Relaxed structures from a DFT study of Ti on Si's site at the Si core of the basal 90° Shockley partial in SiC (P63mc)

They can include metastable forms and reference structures, such as a clean host or a free molecule. Learned potentials proposed many of the starting structures, and made any amorphous part.

The defect in the dipole's cell (C448Si447Ti), relaxed in r2SCAN:
896
Lattice="19.5527 -20.1928 -1.5565 17.7566 20.1928 1.5522 0 0 12.3107" pbc="T T T"
Si 8.974 -2.387 -0.185
C 8.889 -5.506 -0.063
C 17.587 -17.962 -0.014
Si 19.377 -17.341 -0.009
C 19.459 -15.448 -0.01
Si 15.946 -14.79 -0.011
Si 21.247 -14.823 -0.012
C 15.973 -12.902 -0.011
C 21.285 -12.921 -0.013
Si 14.207 -12.274 -0.012
Si 19.513 -12.288 -0.012
Si 24.854 -12.308 -0.02
C 14.204 -10.401 -0.013
C 19.519 -10.396 -0.012
C 24.864 -10.396 -0.014
Si 12.428 -9.791 -0.014
Si 17.74 -9.766 -0.011
Si 23.08 -9.758 -0.012
Si 28.432 -9.756 -0.015
C 12.409 -7.917 -0.019
C 17.716 -7.874 -0.011
C 23.068 -7.85 -0.01
C 28.441 -7.823 -0.008
Si 8.882 -7.355 -0.035
Si 14.168 -7.283 -0.012
Si 19.484 -7.242 -0.01
Si 24.848 -7.204 -0.01
Si 30.236 -7.202 -0.018
C 14.126 -5.406 -0.009
C 19.427 -5.353 -0.008
C 24.808 -5.3 -0.005
C 30.265 -5.287 -0.025
Si 10.643 -4.888 -0.019
Si 5.41 -4.813 -0.022
Si 15.869 -4.749 -0.007
Si 21.191 -4.709 -0.01
Si 32.089 -4.684 -0.015
Si 26.588 -4.626 0.008
C 10.651 -3.056 -0.009
C 5.493 -2.927 -0.019
C 15.768 -2.857 0
C 21.072 -2.813 -0.013
C 32.196 -2.779 -0.03
C 26.456 -2.729 -0.002
Si 13.984 -2.254 0.003
Si 3.794 -2.238 0.01
Si 19.256 -2.199 -0.006
Si 24.603 -2.132 -0.009
Si 30.414 -2.1 -0.034
C 13.782 -0.366 0.027
C 19.05 -0.313 -0.003
C 36.02 -0.302 -0.007
C 4.059 -0.345 0.071
Si 5.935 0.244 0.122
Si 11.989 0.229 0.07
Si 27.188 0.523 0.374
Si 9.405 0.205 1.201
C 8.072 -3.029 1.362
Si 25.081 0.517 1.408
C 8.968 2.096 1.413
C 20.238 -17.979 1.533
C 22.123 -15.465 1.529
C 16.812 -15.429 1.527
Si 18.589 -14.807 1.527
Si 23.922 -14.85 1.521
C 13.327 -12.881 1.528
C 18.625 -12.911 1.527
C 23.954 -12.938 1.521
Si 16.858 -12.28 1.527
Si 22.179 -12.296 1.525
C 11.548 -10.411 1.526
C 16.859 -10.397 1.527
C 22.188 -10.396 1.527
C 27.539 -10.405 1.522
Si 9.772 -9.809 1.524
Si 15.083 -9.776 1.527
Si 20.406 -9.763 1.528
Si 25.76 -9.751 1.524
C 9.763 -7.944 1.511
C 15.059 -7.894 1.525
C 20.385 -7.864 1.529
C 25.761 -7.826 1.529
Si 11.527 -7.326 1.526
Si 16.82 -7.257 1.529
Si 22.159 -7.229 1.529
Si 27.547 -7.173 1.534
C 6.257 -5.458 1.515
C 11.506 -5.465 1.529
C 16.766 -5.372 1.531
C 22.106 -5.335 1.531
C 27.551 -5.23 1.545
Si 8.029 -4.878 1.457
Si 13.238 -4.787 1.529
Si 18.519 -4.727 1.531
Si 23.877 -4.682 1.532
Si 29.408 -4.644 1.532
C 2.894 -2.871 1.541
C 13.164 -2.896 1.541
C 18.404 -2.834 1.534
C 23.754 -2.788 1.534
C 29.591 -2.77 1.528
Si 6.374 -2.358 1.526
Si 11.394 -2.311 1.525
Si 16.603 -2.217 1.541
Si 21.922 -2.18 1.532
Si 33.134 -2.17 1.526
C 21.686 -0.296 1.53
C 33.375 -0.277 1.501
Si 19.888 0.327 1.54
Si 35.173 0.339 1.524
Si 29.968 0.426 1.527
C 14.38 2.179 1.55
C 19.723 2.219 1.542
Si 5.185 2.798 1.544
Si 10.752 2.759 1.515
Si 16.152 2.822 1.545
Si 21.468 2.862 1.54
Si 31.875 2.906 1.544
C 5.251 4.699 1.535
C 10.688 4.662 1.53
C 16.067 4.713 1.542
C 21.396 4.747 1.545
C 31.929 4.788 1.543
Si 7.058 5.31 1.508
Si 12.469 5.318 1.539
Si 17.837 5.355 1.542
Si 28.427 5.456 1.549
C 7.078 7.232 1.526
C 12.444 7.229 1.54
C 17.798 7.25 1.543
C 23.119 7.279 1.547
C 28.426 7.321 1.543
Si 10.655 7.857 1.537
Si 16.013 7.871 1.543
Si 21.342 7.885 1.544
Si 26.651 7.913 1.548
C 10.657 9.776 1.541
C 16.007 9.765 1.543
C 21.329 9.763 1.542
C 26.643 9.774 1.538
Si 14.23 10.404 1.543
Si 19.558 10.395 1.543
Si 24.867 10.381 1.54
C 24.865 12.248 1.535
C 14.253 12.311 1.546
C 19.573 12.286 1.544
Si 16.042 12.93 1.546
Si 21.348 12.897 1.542
C 16.1 14.825 1.548
C 21.391 14.779 1.543
Si 17.896 15.45 1.549
Ti 27.647 -2.135 1.603
C 11.154 -0.421 1.592
C 1.351 -0.316 1.551
C 16.387 -0.331 1.558
Si 3.157 0.303 1.567
Si 14.567 0.285 1.583
C 3.358 2.195 1.551
C 30.107 2.309 1.558
C 24.916 2.373 1.552
Si 26.667 2.984 1.605
C 26.667 4.841 1.574
Si 23.147 5.4 1.551
C 18.013 17.346 1.554
Si 16.266 17.996 1.55
C 28.23 -0.187 1.741
C 6.747 -0.523 1.758
C 8.278 -0.527 2.471
Si 8.808 -2.358 2.905
Si 8.881 -7.342 3.045
C 8.877 -5.481 3.02
Si 10.616 -4.832 3.049
C 24.4 -0.245 3.006
C 30.843 -0.238 3.02
Si 7.943 2.72 2.971
C 7.956 4.644 3.026
C 17.583 -17.962 3.067
Si 19.373 -17.34 3.07
C 19.456 -15.447 3.067
Si 15.953 -14.78 3.067
Si 21.244 -14.822 3.066
C 15.978 -12.896 3.067
C 21.283 -12.92 3.064
Si 14.209 -12.277 3.068
Si 19.512 -12.288 3.066
Si 24.856 -12.31 3.057
C 14.206 -10.404 3.067
C 19.518 -10.397 3.067
C 24.866 -10.397 3.063
Si 12.431 -9.796 3.064
Si 17.739 -9.767 3.067
Si 23.081 -9.758 3.065
Si 28.432 -9.755 3.063
C 12.415 -7.927 3.059
C 17.715 -7.875 3.068
C 23.069 -7.849 3.067
C 28.441 -7.823 3.072
Si 14.17 -7.284 3.063
Si 19.483 -7.243 3.068
Si 24.85 -7.204 3.068
Si 30.236 -7.202 3.075
C 14.129 -5.407 3.064
C 19.426 -5.354 3.071
C 24.813 -5.299 3.07
C 30.267 -5.287 3.086
Si 5.411 -4.819 3.064
Si 15.869 -4.747 3.07
Si 21.189 -4.711 3.07
Si 32.095 -4.691 3.076
Si 26.595 -4.626 3.096
C 5.499 -2.941 3.072
C 10.574 -2.937 3.056
C 15.765 -2.853 3.077
C 21.066 -2.818 3.072
C 32.213 -2.797 3.088
Si 3.789 -2.248 3.08
Si 13.975 -2.248 3.085
Si 19.253 -2.2 3.074
Si 24.639 -2.133 3.062
Si 30.45 -2.101 3.069
C 13.696 -0.365 3.14
C 3.977 -0.35 3.11
C 19.04 -0.316 3.073
C 36.01 -0.3 3.076
Si 5.769 0.241 3.146
Si 0.511 0.322 3.094
Si 17.242 0.311 3.085
Si 22.546 0.356 3.05
Si 32.583 0.367 3.054
C 6.071 2.132 3.067
C 11.661 2.121 3.086
C 17.068 2.204 3.082
C 22.353 2.243 3.081
C 32.722 2.261 3.078
Si 2.492 2.831 3.092
Si 13.452 2.784 3.089
Si 18.823 2.843 3.079
Si 24.072 2.923 3.101
Si 34.495 2.874 3.077
Si 29.285 3.002 3.093
C 13.377 4.683 3.08
C 18.74 4.73 3.081
C 24.031 4.796 3.1
C 29.303 4.853 3.084
Si 9.759 5.282 3.064
Si 15.157 5.336 3.082
Si 20.5 5.372 3.082
Si 25.783 5.441 3.107
Si 31.074 5.439 3.082
C 9.758 7.211 3.074
C 15.122 7.24 3.082
C 20.463 7.261 3.083
C 25.77 7.308 3.091
Si 7.978 7.866 3.069
Si 13.333 7.862 3.081
Si 18.683 7.877 3.082
Si 23.994 7.901 3.086
Si 29.31 7.918 3.082
C 13.332 9.769 3.082
C 18.672 9.765 3.082
C 23.983 9.767 3.08
Si 11.554 10.422 3.081
Si 16.899 10.399 3.082
Si 22.211 10.388 3.081
C 11.57 12.347 3.084
C 16.92 12.298 3.084
C 22.217 12.269 3.08
Si 18.701 12.918 3.084
Si 23.99 12.867 3.073
Si 13.368 12.955 3.083
C 18.756 14.807 3.086
C 13.415 14.856 3.084
Si 20.542 15.427 3.084
Si 15.227 15.469 3.087
C 15.342 17.367 3.088
Si 18.918 17.98 3.094
C 26.47 -2.728 3.171
Si 11.819 0.22 3.187
C 27.533 2.377 3.153
Si 27.895 0.566 3.452
Si 8.341 0.214 4.293
C 8.059 -3.008 4.495
Si 29.987 0.542 4.477
C 8.797 2.083 4.502
C 20.236 -17.977 4.607
C 22.122 -15.463 4.603
C 16.807 -15.433 4.606
Si 18.587 -14.809 4.607
Si 23.922 -14.848 4.596
C 13.323 -12.889 4.607
C 18.624 -12.913 4.606
C 23.954 -12.937 4.596
Si 16.857 -12.281 4.607
Si 22.179 -12.295 4.602
C 11.549 -10.411 4.603
C 16.858 -10.398 4.607
C 22.189 -10.395 4.605
C 27.539 -10.406 4.598
Si 9.772 -9.81 4.599
Si 15.082 -9.775 4.605
Si 20.407 -9.762 4.605
Si 25.759 -9.752 4.603
C 9.764 -7.947 4.584
C 15.058 -7.891 4.604
C 20.387 -7.862 4.607
C 25.758 -7.829 4.607
Si 11.526 -7.324 4.589
Si 16.819 -7.257 4.606
Si 22.163 -7.225 4.607
Si 27.543 -7.178 4.615
C 6.258 -5.464 4.597
C 11.505 -5.459 4.582
C 16.765 -5.372 4.609
C 22.113 -5.329 4.609
C 27.532 -5.248 4.629
Si 8.021 -4.869 4.556
Si 13.244 -4.798 4.603
Si 18.518 -4.727 4.61
Si 23.887 -4.671 4.609
Si 29.338 -4.603 4.606
C 2.896 -2.866 4.621
C 13.178 -2.918 4.612
C 18.402 -2.834 4.613
C 23.77 -2.77 4.612
C 29.337 -2.627 4.595
Si 11.413 -2.364 4.626
Si 6.378 -2.299 4.608
Si 16.604 -2.217 4.617
Si 21.927 -2.176 4.609
Si 33.146 -2.171 4.614
C 1.366 -0.317 4.641
C 16.401 -0.331 4.624
C 21.684 -0.295 4.582
C 33.375 -0.279 4.61
Si 14.592 0.287 4.64
Si 19.885 0.327 4.602
Si 35.171 0.339 4.619
Si 25.117 0.385 4.6
C 3.372 2.189 4.634
C 14.396 2.181 4.623
C 19.718 2.22 4.617
C 24.959 2.282 4.633
C 30.147 2.392 4.623
Si 10.683 2.686 4.598
Si 5.205 2.783 4.627
Si 16.16 2.825 4.621
Si 21.461 2.863 4.617
Si 31.899 2.939 4.618
C 10.655 4.621 4.61
C 5.258 4.689 4.615
C 16.071 4.715 4.619
C 21.393 4.749 4.621
C 31.944 4.81 4.619
Si 7.065 5.296 4.587
Si 12.452 5.298 4.616
Si 17.84 5.356 4.62
Si 23.141 5.413 4.627
Si 28.427 5.447 4.632
C 7.081 7.224 4.604
C 12.436 7.218 4.617
C 17.799 7.251 4.62
C 23.115 7.287 4.624
C 28.426 7.315 4.624
Si 10.653 7.858 4.614
Si 16.014 7.871 4.62
Si 21.339 7.888 4.622
Si 26.651 7.912 4.627
C 10.657 9.777 4.618
C 16.007 9.766 4.62
C 21.327 9.765 4.62
C 26.643 9.772 4.616
Si 14.23 10.406 4.62
Si 19.557 10.395 4.621
Si 24.868 10.382 4.617
C 14.252 12.314 4.622
C 19.572 12.286 4.622
C 24.866 12.253 4.612
Si 16.042 12.931 4.623
Si 21.347 12.897 4.62
C 16.099 14.826 4.625
C 21.39 14.778 4.621
Si 17.896 15.451 4.626
C 18.012 17.35 4.632
Si 16.263 17.996 4.631
Si 27.359 -2.062 4.683
C 6.596 -0.403 4.687
Si 3.185 0.298 4.667
Si 26.67 2.972 4.678
C 26.663 4.832 4.65
C 11.023 -0.534 4.836
C 26.896 -0.229 4.799
C 9.482 -0.555 5.513
Si 8.974 -2.387 5.97
C 17.585 -17.964 6.142
Si 19.376 -17.341 6.146
C 19.458 -15.448 6.145
Si 15.941 -14.794 6.144
Si 21.246 -14.823 6.144
C 15.971 -12.905 6.144
C 21.284 -12.921 6.142
Si 14.206 -12.275 6.144
Si 19.513 -12.288 6.144
Si 24.854 -12.309 6.135
C 14.203 -10.402 6.143
C 19.519 -10.396 6.144
C 24.864 -10.397 6.141
Si 12.428 -9.791 6.142
Si 17.74 -9.766 6.144
Si 23.082 -9.755 6.143
Si 28.433 -9.759 6.139
C 12.409 -7.917 6.136
C 17.716 -7.874 6.145
C 23.072 -7.845 6.145
C 28.442 -7.831 6.146
Si 8.882 -7.355 6.12
Si 14.167 -7.283 6.143
Si 19.484 -7.242 6.146
Si 24.854 -7.197 6.146
Si 30.235 -7.203 6.138
C 8.889 -5.506 6.092
C 14.125 -5.406 6.146
C 19.427 -5.352 6.148
C 30.261 -5.286 6.133
Si 10.643 -4.888 6.136
Si 5.41 -4.814 6.134
Si 15.868 -4.749 6.149
Si 21.191 -4.708 6.147
Si 32.084 -4.687 6.143
C 10.652 -3.056 6.146
C 5.494 -2.927 6.136
C 21.067 -2.813 6.148
C 32.169 -2.781 6.138
Si 30.378 -2.107 6.124
C 24.231 -0.262 6.104
C 30.651 -0.216 6.082
Si 22.485 0.349 6.129
Si 32.506 0.373 6.126
C 11.688 2.122 6.141
Si 7.954 2.724 6.09
C 7.959 4.647 6.125
Si 9.76 5.285 6.144
Si 7.979 7.866 6.146
C 24.823 -5.284 6.151
Si 26.615 -4.617 6.188
C 15.767 -2.857 6.155
Si 13.984 -2.254 6.158
Si 3.795 -2.238 6.166
Si 19.253 -2.199 6.152
Si 24.628 -2.118 6.168
C 13.781 -0.366 6.182
C 4.059 -0.345 6.226
C 19.049 -0.313 6.153
C 36.02 -0.303 6.151
Si 11.989 0.229 6.226
Si 0.507 0.323 6.168
Si 17.236 0.311 6.166
C 6.102 2.141 6.183
C 17.066 2.204 6.162
C 22.345 2.244 6.152
C 32.704 2.258 6.156
C 27.517 2.353 6.229
Si 2.49 2.834 6.167
Si 13.464 2.795 6.153
Si 18.823 2.84 6.159
Si 24.066 2.931 6.155
Si 29.271 2.947 6.177
Si 34.487 2.869 6.159
C 13.382 4.689 6.155
C 18.74 4.728 6.159
C 24.028 4.8 6.159
C 29.295 4.82 6.169
Si 15.16 5.339 6.156
Si 20.5 5.371 6.161
Si 25.783 5.44 6.182
Si 31.065 5.425 6.16
C 9.759 7.213 6.151
C 15.124 7.241 6.158
C 20.463 7.26 6.161
C 25.769 7.307 6.168
Si 13.334 7.861 6.155
Si 18.683 7.877 6.16
Si 23.994 7.9 6.163
Si 29.31 7.919 6.16
C 13.334 9.767 6.157
C 18.672 9.764 6.16
C 23.983 9.767 6.157
Si 11.556 10.417 6.158
Si 16.899 10.399 6.16
Si 22.211 10.388 6.158
C 11.575 12.334 6.163
C 16.92 12.298 6.162
C 22.217 12.268 6.158
Si 18.701 12.918 6.161
Si 23.991 12.864 6.153
Si 13.371 12.95 6.164
C 13.422 14.849 6.168
C 18.756 14.809 6.164
Si 20.542 15.429 6.163
Si 15.231 15.467 6.167
C 15.349 17.365 6.173
Si 18.92 17.98 6.175
C 26.559 -2.682 6.259
Si 5.935 0.244 6.277
Si 27.171 0.537 6.529
Si 9.405 0.205 7.356
C 8.073 -3.029 7.518
Si 8.029 -4.878 7.612
Si 25.077 0.531 7.56
C 8.968 2.096 7.568
C 20.238 -17.979 7.688
C 22.123 -15.465 7.684
C 16.809 -15.431 7.682
Si 18.587 -14.808 7.682
Si 23.922 -14.85 7.677
C 13.326 -12.882 7.683
C 18.624 -12.912 7.682
C 23.954 -12.938 7.676
Si 16.857 -12.281 7.682
Si 22.179 -12.295 7.68
C 11.548 -10.412 7.682
C 16.858 -10.398 7.682
C 22.19 -10.394 7.682
C 27.539 -10.407 7.677
Si 9.772 -9.809 7.679
Si 15.082 -9.777 7.682
Si 20.407 -9.762 7.683
Si 25.759 -9.753 7.68
C 9.763 -7.944 7.667
C 15.059 -7.894 7.681
C 20.387 -7.863 7.684
C 25.76 -7.831 7.684
Si 11.527 -7.326 7.681
Si 16.819 -7.257 7.684
Si 22.163 -7.226 7.684
Si 27.548 -7.187 7.689
C 6.257 -5.458 7.671
C 11.506 -5.465 7.684
C 16.765 -5.372 7.687
C 22.111 -5.331 7.686
C 27.555 -5.268 7.701
Si 13.238 -4.787 7.684
Si 18.518 -4.727 7.687
Si 23.884 -4.676 7.688
Si 29.384 -4.654 7.687
C 2.895 -2.872 7.696
C 13.164 -2.896 7.696
C 18.4 -2.834 7.689
C 23.763 -2.783 7.69
C 29.455 -2.757 7.687
Si 6.374 -2.359 7.681
Si 11.394 -2.311 7.681
Si 16.601 -2.217 7.697
Si 21.926 -2.177 7.688
Si 33.122 -2.172 7.682
C 11.154 -0.421 7.747
C 1.352 -0.317 7.706
C 16.386 -0.331 7.713
C 21.687 -0.294 7.686
C 33.368 -0.279 7.657
Si 3.158 0.303 7.723
Si 14.566 0.285 7.738
Si 19.888 0.327 7.695
Si 35.17 0.337 7.68
Si 29.932 0.395 7.68
C 3.358 2.195 7.706
C 14.38 2.179 7.705
C 19.723 2.22 7.697
C 30.087 2.289 7.714
C 24.912 2.383 7.708
Si 5.185 2.798 7.699
Si 10.752 2.759 7.67
Si 16.152 2.822 7.701
Si 21.468 2.863 7.695
Si 31.862 2.895 7.7
C 5.251 4.699 7.69
C 10.688 4.662 7.685
C 16.067 4.713 7.697
C 21.396 4.748 7.701
C 26.666 4.844 7.73
C 31.923 4.78 7.699
Si 7.058 5.31 7.663
Si 12.47 5.317 7.694
Si 17.837 5.355 7.698
Si 23.147 5.401 7.707
Si 28.427 5.457 7.704
C 7.078 7.232 7.681
C 12.444 7.228 7.695
C 17.798 7.25 7.698
C 23.119 7.28 7.703
C 28.426 7.321 7.698
Si 10.655 7.856 7.692
Si 16.013 7.87 7.698
Si 21.342 7.885 7.7
Si 26.651 7.913 7.704
C 10.658 9.774 7.696
C 16.007 9.765 7.699
C 21.329 9.763 7.698
C 26.643 9.774 7.694
Si 14.23 10.403 7.699
Si 19.558 10.395 7.698
Si 24.867 10.381 7.695
C 24.865 12.248 7.69
C 14.253 12.31 7.702
C 19.573 12.286 7.699
Si 16.042 12.93 7.702
Si 21.348 12.897 7.697
C 16.1 14.824 7.705
C 21.391 14.779 7.698
Si 17.896 15.45 7.705
C 18.013 17.346 7.712
Si 16.266 17.995 7.709
Si 27.659 -2.092 7.762
Si 26.664 2.989 7.759
C 6.747 -0.523 7.913
C 28.161 -0.239 7.893
C 8.278 -0.527 8.627
Si 8.808 -2.358 9.061
Si 7.943 2.72 9.127
C 17.582 -17.962 9.22
Si 19.373 -17.34 9.224
C 19.456 -15.447 9.222
Si 15.953 -14.781 9.222
Si 21.244 -14.822 9.221
C 15.978 -12.896 9.222
C 21.283 -12.92 9.219
Si 14.209 -12.277 9.223
Si 19.512 -12.288 9.221
Si 24.855 -12.311 9.213
C 14.205 -10.404 9.222
C 19.518 -10.396 9.222
C 24.866 -10.398 9.218
Si 12.43 -9.796 9.22
Si 17.739 -9.767 9.222
Si 23.083 -9.756 9.221
Si 28.433 -9.759 9.219
C 12.415 -7.927 9.215
C 17.715 -7.875 9.223
C 23.072 -7.846 9.223
C 28.442 -7.83 9.228
Si 8.881 -7.342 9.201
Si 14.17 -7.284 9.218
Si 19.483 -7.243 9.223
Si 24.855 -7.199 9.223
Si 30.235 -7.204 9.23
C 8.877 -5.481 9.175
C 14.128 -5.407 9.219
C 19.426 -5.354 9.225
C 24.825 -5.289 9.224
C 30.263 -5.286 9.239
Si 5.411 -4.819 9.22
Si 10.616 -4.832 9.204
Si 15.868 -4.747 9.226
Si 21.188 -4.71 9.224
Si 32.09 -4.695 9.229
Si 26.617 -4.621 9.227
C 5.499 -2.941 9.228
C 10.574 -2.937 9.211
C 15.764 -2.853 9.233
C 21.062 -2.818 9.221
C 32.188 -2.8 9.233
C 26.566 -2.688 9.22
Si 3.79 -2.248 9.235
Si 13.975 -2.248 9.24
Si 19.251 -2.2 9.227
Si 24.67 -2.123 9.197
Si 30.415 -2.11 9.226
C 19.04 -0.316 9.228
C 36.01 -0.301 9.229
C 24.406 -0.239 9.157
C 30.826 -0.247 9.171
Si 0.511 0.322 9.248
Si 17.242 0.311 9.241
Si 22.549 0.358 9.205
Si 32.571 0.362 9.207
C 6.071 2.132 9.222
C 11.661 2.121 9.241
C 17.068 2.205 9.237
C 22.353 2.245 9.237
C 32.716 2.257 9.232
Si 2.492 2.831 9.248
Si 13.452 2.784 9.245
Si 18.823 2.843 9.234
Si 34.491 2.872 9.232
Si 29.281 2.999 9.249
C 7.956 4.644 9.181
C 13.377 4.682 9.235
C 18.74 4.73 9.236
C 29.302 4.851 9.239
Si 9.76 5.281 9.22
Si 15.157 5.336 9.237
Si 20.5 5.372 9.238
Si 31.072 5.437 9.237
C 9.759 7.21 9.23
C 15.122 7.24 9.237
C 20.463 7.261 9.238
C 25.77 7.308 9.247
Si 7.978 7.865 9.224
Si 13.333 7.862 9.236
Si 18.683 7.877 9.237
Si 23.994 7.901 9.242
Si 29.31 7.918 9.238
C 13.332 9.769 9.238
C 18.673 9.764 9.237
C 23.983 9.767 9.235
Si 11.553 10.421 9.236
Si 16.899 10.399 9.237
Si 22.211 10.388 9.236
C 11.569 12.346 9.24
C 16.921 12.297 9.239
C 22.217 12.269 9.235
Si 18.701 12.917 9.239
Si 23.99 12.867 9.229
Si 13.368 12.953 9.239
C 18.757 14.807 9.242
C 13.414 14.853 9.24
Si 20.542 15.427 9.24
Si 15.226 15.468 9.242
C 15.335 17.367 9.243
Si 18.919 17.979 9.25
C 13.696 -0.365 9.295
C 3.977 -0.35 9.265
Si 5.769 0.241 9.301
Si 11.818 0.22 9.342
C 27.531 2.375 9.305
Si 24.071 2.926 9.257
C 24.031 4.798 9.257
Si 25.783 5.442 9.264
Si 27.881 0.562 9.6
Si 8.341 0.214 10.448
Si 29.979 0.542 10.631
C 9.764 -7.947 10.739
Si 11.526 -7.324 10.745
C 11.505 -5.459 10.737
Si 8.021 -4.869 10.711
C 8.059 -3.008 10.651
C 23.772 -2.771 10.739
C 21.687 -0.295 10.735
C 8.797 2.083 10.658
Si 7.065 5.296 10.743
C 20.237 -17.977 10.762
C 22.122 -15.463 10.758
C 16.81 -15.432 10.761
Si 18.588 -14.808 10.762
Si 23.922 -14.848 10.752
C 13.323 -12.888 10.762
C 18.624 -12.912 10.761
C 23.954 -12.937 10.752
Si 16.858 -12.28 10.761
Si 22.179 -12.295 10.757
C 11.549 -10.412 10.759
C 16.858 -10.397 10.761
C 22.189 -10.395 10.759
C 27.539 -10.407 10.755
Si 9.772 -9.81 10.754
Si 15.083 -9.775 10.76
Si 20.406 -9.762 10.76
Si 25.759 -9.753 10.757
C 15.058 -7.891 10.759
C 20.387 -7.862 10.761
C 25.758 -7.83 10.762
Si 16.819 -7.257 10.761
Si 22.163 -7.226 10.762
Si 27.542 -7.178 10.765
C 6.258 -5.464 10.752
C 16.765 -5.372 10.764
C 22.113 -5.33 10.762
C 27.531 -5.248 10.775
Si 13.244 -4.798 10.758
Si 18.518 -4.727 10.764
Si 23.887 -4.672 10.758
Si 29.338 -4.602 10.765
C 2.896 -2.866 10.776
C 13.178 -2.918 10.768
C 18.402 -2.835 10.767
C 29.338 -2.628 10.767
Si 11.413 -2.364 10.781
Si 6.378 -2.299 10.764
Si 16.604 -2.217 10.772
Si 21.929 -2.176 10.751
Si 33.147 -2.172 10.757
Si 27.356 -2.069 10.818
C 6.596 -0.403 10.843
C 1.366 -0.317 10.796
C 16.401 -0.331 10.779
C 33.374 -0.279 10.759
Si 3.185 0.298 10.822
Si 14.592 0.287 10.795
Si 19.887 0.327 10.757
Si 35.17 0.339 10.771
Si 25.117 0.384 10.755
C 3.372 2.189 10.789
C 14.396 2.181 10.778
C 19.718 2.219 10.772
C 24.959 2.281 10.789
C 30.147 2.392 10.777
Si 10.683 2.686 10.754
Si 5.205 2.783 10.783
Si 16.16 2.825 10.776
Si 21.461 2.863 10.773
Si 31.898 2.938 10.773
Si 26.671 2.968 10.832
C 10.655 4.621 10.765
C 5.258 4.689 10.77
C 16.071 4.714 10.775
C 21.393 4.748 10.777
C 26.664 4.829 10.806
C 31.944 4.81 10.774
Si 12.452 5.297 10.771
Si 17.84 5.356 10.775
Si 23.141 5.413 10.784
Si 28.427 5.446 10.787
C 7.081 7.224 10.759
C 12.436 7.217 10.773
C 17.799 7.251 10.776
C 23.115 7.287 10.78
C 28.426 7.314 10.779
Si 10.653 7.857 10.769
Si 16.014 7.871 10.775
Si 21.34 7.888 10.777
Si 26.651 7.912 10.782
C 10.658 9.775 10.773
C 16.008 9.766 10.776
C 21.328 9.765 10.775
C 26.643 9.772 10.772
Si 14.23 10.406 10.775
Si 19.558 10.395 10.776
Si 24.868 10.382 10.773
C 14.253 12.313 10.777
C 19.572 12.285 10.777
C 24.866 12.253 10.767
Si 16.042 12.931 10.778
Si 21.347 12.896 10.775
C 16.1 14.825 10.779
C 21.391 14.778 10.777
Si 17.896 15.451 10.781
C 18.012 17.349 10.786
Si 16.263 17.995 10.782
C 11.023 -0.534 10.991
C 26.893 -0.234 10.95
C 9.482 -0.555 11.668
C 30.665 -0.206 12.236
Si 7.954 2.724 12.245
C 24.232 -0.268 12.258
Si 0.507 0.324 12.322
Si 17.237 0.311 12.321
Si 22.486 0.347 12.285
Si 32.514 0.376 12.278
C 6.102 2.141 12.338
C 11.688 2.122 12.297
C 17.066 2.204 12.318
C 22.345 2.242 12.308
C 32.71 2.262 12.31
Si 2.49 2.835 12.322
Si 13.464 2.795 12.308
Si 18.823 2.84 12.314
Si 24.067 2.928 12.312
Si 29.277 2.949 12.332
Si 34.491 2.871 12.313
C 7.959 4.647 12.28
C 13.382 4.689 12.311
C 18.74 4.728 12.315
C 24.029 4.797 12.316
C 29.295 4.821 12.324
Si 9.76 5.285 12.299
Si 15.16 5.339 12.312
Si 20.5 5.371 12.316
Si 25.783 5.438 12.338
Si 31.067 5.427 12.315
C 9.759 7.213 12.307
C 15.124 7.241 12.313
C 20.463 7.26 12.316
C 25.769 7.306 12.323
Si 7.979 7.866 12.302
Si 13.334 7.861 12.311
Si 18.683 7.877 12.315
Si 23.994 7.9 12.319
Si 29.31 7.919 12.315
C 13.334 9.767 12.313
C 18.672 9.764 12.315
C 23.983 9.767 12.313
Si 11.556 10.417 12.313
Si 16.899 10.399 12.315
Si 22.211 10.388 12.314
C 11.575 12.334 12.317
C 16.92 12.298 12.317
C 22.217 12.268 12.313
Si 18.701 12.918 12.316
Si 23.991 12.864 12.308
Si 13.371 12.95 12.318
C 13.422 14.849 12.32
C 18.756 14.809 12.319
Si 20.542 15.429 12.318
Si 15.231 15.467 12.319
C 15.35 17.365 12.32
Si 18.92 17.98 12.329
C 27.521 2.348 12.385
